Relaxed surfaces of CuAlLi2P2 (P-4m2)

Miller indices refer to the conventional cell with roughly a = 4.0 Å, c = 5.7 Å. A slab's termination, or an adsorbate's site, needn't be the most stable one. Unless it was free, the lattice is the bulk crystal's, which may come from another functional.

A (112) slab (5 Al, 5 Cu, 10 Li and 10 P atoms), relaxed in r2SCAN:
30
Lattice="5.6076 0 0 0 7.9614 0 0 0 22.1083" pbc="T T F"
Li 2.69 0.238 6.764
Li 2.736 3.858 6.801
P 4.348 2.04 6.992
P 4.183 6.012 7.046
Al 5.279 0.045 7.5
Cu 5.296 4.037 7.555
P 1.493 0.051 9.015
Cu 2.941 2.038 9.012
P 1.485 4.026 9.049
Al 2.876 6.008 9.016
Li 0.106 2.057 9.107
Li 0.082 6.003 9.113
P 4.252 6.028 11.046
Cu 0.017 0.062 11.054
Li 2.84 0.062 11.054
P 4.252 2.057 11.062
Al 0.048 4.043 11.054
Li 2.85 4.043 11.054
Li 0.082 2.082 12.995
Li 0.106 6.029 13.001
P 1.493 0.073 13.093
Al 2.876 2.078 13.092
P 1.485 4.059 13.059
Cu 2.941 6.048 13.096
Al 5.279 0.079 14.608
Cu 5.296 4.048 14.554
P 4.183 2.073 15.062
P 4.348 6.045 15.116
Li 2.736 4.227 15.308
Li 2.69 7.847 15.344

A (112) slab with CO added as an adsorbate (10 Al, 1 C, 10 Cu, 20 Li, 1 O and 20 P atoms), relaxed in r2SCAN with the first 36 atoms held:
62
Lattice="5.6076 7.9614 0 -5.6076 7.9614 0 0 0 22.1083" pbc="T T F"
Li -2.917 8.2 5.514
Li 2.69 8.2 5.514
Li -2.872 11.82 5.551
Li 2.736 11.82 5.551
P -1.259 2.04 5.742
P -1.259 10.002 5.742
P -1.424 6.012 5.796
P 4.183 6.012 5.796
Cu -0.312 4.037 6.305
Al -0.328 8.006 6.25
Al 5.279 8.006 6.25
Cu -0.312 11.999 6.305
P 1.485 4.026 7.799
Al -2.732 6.008 7.766
Al 2.876 6.008 7.766
P -4.115 8.012 7.765
P 1.493 8.012 7.765
Cu -2.667 9.999 7.762
Cu 2.941 9.999 7.762
P 1.485 11.987 7.799
Li 0.106 2.057 7.857
Li 0.082 6.003 7.863
Li 0.106 10.018 7.857
Li 0.082 13.964 7.863
Cu 0.017 0.062 9.804
P -1.355 2.057 9.812
Li -2.758 4.043 9.804
Al 0.048 4.043 9.804
P -1.355 6.028 9.796
Li -2.767 8.023 9.804
Cu 0.017 8.023 9.804
Li 2.84 8.023 9.804
P -1.355 10.019 9.812
Li -2.758 12.004 9.804
Al 0.048 12.004 9.804
P -1.355 13.989 9.796
Li 0.078 10.036 11.745
Li 0.054 2.127 11.782
P 1.484 4.059 11.799
Li 0.071 5.983 11.778
Cu 2.937 6.044 11.847
Cu -2.687 6.072 11.839
P -4.13 8.048 11.841
P 1.488 8.021 11.846
Al -2.735 10.042 11.842
Al 2.866 10.032 11.833
P 1.482 12.019 11.804
Li 0.103 13.992 11.752
Cu -0.307 12.003 13.305
Al -0.328 8.035 13.363
Al 5.274 8.036 13.365
Cu -0.008 4.037 13.712
P -1.436 2.066 13.805
P -1.283 6.042 13.828
P -1.423 10.028 13.81
P -1.262 13.998 13.862
Li -2.851 4.209 14.007
Li 2.738 4.205 14.071
Li 2.686 7.823 14.111
Li -2.92 7.865 14.105
C 0.69 3.932 15.436
O 0.629 3.877 16.577

A (112) slab with CO added as an adsorbate (10 Al, 1 C, 10 Cu, 20 Li, 1 O and 20 P atoms), relaxed in r2SCAN with the first 36 atoms held:
62
Lattice="5.6076 7.9614 0 -5.6076 7.9614 0 0 0 22.1083" pbc="T T F"
Li -2.917 8.2 5.514
Li 2.69 8.2 5.514
Li -2.872 11.82 5.551
Li 2.736 11.82 5.551
P -1.259 2.04 5.742
P -1.259 10.002 5.742
P -1.424 6.012 5.796
P 4.183 6.012 5.796
Cu -0.312 4.037 6.305
Al -0.328 8.006 6.25
Al 5.279 8.006 6.25
Cu -0.312 11.999 6.305
P 1.485 4.026 7.799
Al -2.732 6.008 7.766
Al 2.876 6.008 7.766
P -4.115 8.012 7.765
P 1.493 8.012 7.765
Cu -2.667 9.999 7.762
Cu 2.941 9.999 7.762
P 1.485 11.987 7.799
Li 0.106 2.057 7.857
Li 0.082 6.003 7.863
Li 0.106 10.018 7.857
Li 0.082 13.964 7.863
Cu 0.017 0.062 9.804
P -1.355 2.057 9.812
Li -2.758 4.043 9.804
Al 0.048 4.043 9.804
P -1.355 6.028 9.796
Li -2.767 8.023 9.804
Cu 0.017 8.023 9.804
Li 2.84 8.023 9.804
P -1.355 10.019 9.812
Li -2.758 12.004 9.804
Al 0.048 12.004 9.804
P -1.355 13.989 9.796
Li 0.081 10.046 11.743
Li 0.067 2.059 11.757
P 1.476 4.051 11.81
Cu -2.673 6.049 11.848
Li 0.096 6.026 11.754
Cu 2.916 6.027 11.829
P -4.116 8.04 11.83
P 1.487 8.033 11.831
Al -2.733 10.035 11.839
Al 2.877 10.039 11.842
P 1.484 12.027 11.813
Li 0.09 14.021 11.763
Cu -0.311 4.051 13.315
Cu -0.304 12.013 13.312
Al -0.306 8.043 13.372
Al 5.396 8.05 13.504
P -1.424 2.076 13.813
P -1.416 10.039 13.811
P -1.292 14.003 13.828
P -1.264 6.053 13.868
Li -2.876 7.9 14.027
Li 2.723 7.876 14.026
Li -2.862 4.222 14.064
Li 2.721 4.218 14.063
C -5.056 7.714 15.414
O -4.918 7.451 16.515

A (112) slab (10 Al, 10 Cu, 20 Li and 20 P atoms), relaxed in r2SCAN with the first 36 atoms held:
60
Lattice="5.6076 7.9614 0 -5.6076 7.9614 0 0 0 22.1083" pbc="T T F"
Li -2.917 8.2 5.514
Li 2.69 8.2 5.514
Li -2.872 11.82 5.551
Li 2.736 11.82 5.551
P -1.259 2.04 5.742
P -1.259 10.002 5.742
P -1.424 6.012 5.796
P 4.183 6.012 5.796
Cu -0.312 4.037 6.305
Al -0.328 8.006 6.25
Al 5.279 8.006 6.25
Cu -0.312 11.999 6.305
P 1.485 4.026 7.799
Al -2.732 6.008 7.766
Al 2.876 6.008 7.766
P -4.115 8.012 7.765
P 1.493 8.012 7.765
Cu -2.667 9.999 7.762
Cu 2.941 9.999 7.762
P 1.485 11.987 7.799
Li 0.106 2.057 7.857
Li 0.082 6.003 7.863
Li 0.106 10.018 7.857
Li 0.082 13.964 7.863
Cu 0.017 0.062 9.804
P -1.355 2.057 9.812
Li -2.758 4.043 9.804
Al 0.048 4.043 9.804
P -1.355 6.028 9.796
Li -2.767 8.023 9.804
Cu 0.017 8.023 9.804
Li 2.84 8.023 9.804
P -1.355 10.019 9.812
Li -2.758 12.004 9.804
Al 0.048 12.004 9.804
P -1.355 13.989 9.796
Li 0.08 2.081 11.746
Li 0.08 10.043 11.745
P 1.483 4.059 11.81
Li 0.103 6.028 11.752
Cu -2.672 6.05 11.849
Cu 2.939 6.05 11.845
P -4.118 8.034 11.841
P 1.49 8.035 11.84
Al -2.734 10.038 11.842
Al 2.875 10.038 11.843
P 1.484 12.02 11.809
Li 0.105 13.989 11.754
Cu -0.31 4.046 13.31
Cu -0.309 12.008 13.307
Al -0.329 8.04 13.361
Al 5.279 8.04 13.362
P -1.426 2.073 13.814
P -1.426 10.035 13.812
P -1.261 6.044 13.867
P -1.261 14.004 13.866
Li -2.877 4.231 14.057
Li 2.733 4.227 14.059
Li -2.917 7.848 14.091
Li 2.689 7.844 14.089

A (112) slab (10 Al, 10 Cu, 20 Li and 20 P atoms), relaxed in HSE06+D4 with the first 36 atoms held:
60
Lattice="5.6076 7.9614 0 -5.6076 7.9614 0 0 0 22.1083" pbc="T T F"
Li -2.917 8.2 5.514
Li 2.69 8.2 5.514
Li -2.872 11.82 5.551
Li 2.736 11.82 5.551
P -1.259 2.04 5.742
P -1.259 10.002 5.742
P -1.424 6.012 5.796
P 4.183 6.012 5.796
Cu -0.312 4.037 6.305
Al -0.328 8.006 6.25
Al 5.279 8.006 6.25
Cu -0.312 11.999 6.305
P 1.485 4.026 7.799
Al -2.732 6.008 7.766
Al 2.876 6.008 7.766
P -4.115 8.012 7.765
P 1.493 8.012 7.765
Cu -2.667 9.999 7.762
Cu 2.941 9.999 7.762
P 1.485 11.987 7.799
Li 0.106 2.057 7.857
Li 0.082 6.003 7.863
Li 0.106 10.018 7.857
Li 0.082 13.964 7.863
Cu 0.017 0.062 9.804
P -1.355 2.057 9.812
Li -2.758 4.043 9.804
Al 0.048 4.043 9.804
P -1.355 6.028 9.796
Li -2.767 8.023 9.804
Cu 0.017 8.023 9.804
Li 2.84 8.023 9.804
P -1.355 10.019 9.812
Li -2.758 12.004 9.804
Al 0.048 12.004 9.804
P -1.355 13.989 9.796
Li 0.075 2.096 11.729
Li 0.116 6.03 11.734
Li 0.075 10.057 11.729
Li 0.116 13.991 11.734
P 1.483 4.054 11.769
Cu -2.675 6.057 11.82
Cu 2.933 6.057 11.82
P -4.123 8.054 11.824
P 1.484 8.054 11.824
Al -2.745 10.043 11.804
Al 2.863 10.043 11.804
P 1.483 12.015 11.769
Cu -0.303 4.047 13.284
Al -0.357 8.054 13.288
Al 5.25 8.054 13.288
Cu -0.303 12.009 13.284
P -1.454 2.067 13.771
P -1.254 6.068 13.849
P -1.454 10.028 13.771
P -1.254 14.029 13.849
Li -2.846 4.242 13.971
Li 2.761 4.242 13.971
Li -2.921 7.855 14.039
Li 2.687 7.855 14.039

A (112) slab with CO added as an adsorbate (10 Al, 1 C, 10 Cu, 20 Li, 1 O and 20 P atoms), relaxed in HSE06+D4 with the first 36 atoms held:
62
Lattice="5.6076 7.9614 0 -5.6076 7.9614 0 0 0 22.1083" pbc="T T F"
Li -2.917 8.2 5.514
Li 2.69 8.2 5.514
Li -2.872 11.82 5.551
Li 2.736 11.82 5.551
P -1.259 2.04 5.742
P -1.259 10.002 5.742
P -1.424 6.012 5.796
P 4.183 6.012 5.796
Cu -0.312 4.037 6.305
Al -0.328 8.006 6.25
Al 5.279 8.006 6.25
Cu -0.312 11.999 6.305
P 1.485 4.026 7.799
Al -2.732 6.008 7.766
Al 2.876 6.008 7.766
P -4.115 8.012 7.765
P 1.493 8.012 7.765
Cu -2.667 9.999 7.762
Cu 2.941 9.999 7.762
P 1.485 11.987 7.799
Li 0.106 2.057 7.857
Li 0.082 6.003 7.863
Li 0.106 10.018 7.857
Li 0.082 13.964 7.863
Cu 0.017 0.062 9.804
P -1.355 2.057 9.812
Li -2.758 4.043 9.804
Al 0.048 4.043 9.804
P -1.355 6.028 9.796
Li -2.767 8.023 9.804
Cu 0.017 8.023 9.804
Li 2.84 8.023 9.804
P -1.355 10.019 9.812
Li -2.758 12.004 9.804
Al 0.048 12.004 9.804
P -1.355 13.989 9.796
Li 0.074 10.053 11.728
Li 0.119 13.992 11.734
Li 0.05 2.14 11.758
P 1.484 4.054 11.762
Li 0.087 5.986 11.76
Cu -2.683 6.078 11.813
Cu 2.936 6.055 11.819
P 1.482 8.044 11.828
P -4.136 8.068 11.822
Al -2.745 10.045 11.806
Al 2.858 10.037 11.798
P 1.483 12.014 11.769
Al -0.364 8.051 13.284
Al 5.237 8.053 13.281
Cu -0.307 12.006 13.281
Cu 0.001 4.035 13.652
P -1.458 2.07 13.762
P -1.261 6.064 13.816
P -1.457 10.025 13.772
P -1.253 14.026 13.845
Li -2.797 4.223 13.915
Li 2.767 4.229 13.97
Li -2.926 7.847 14.051
Li 2.682 7.825 14.057
C 0.704 3.911 15.416
O 0.664 3.85 16.546
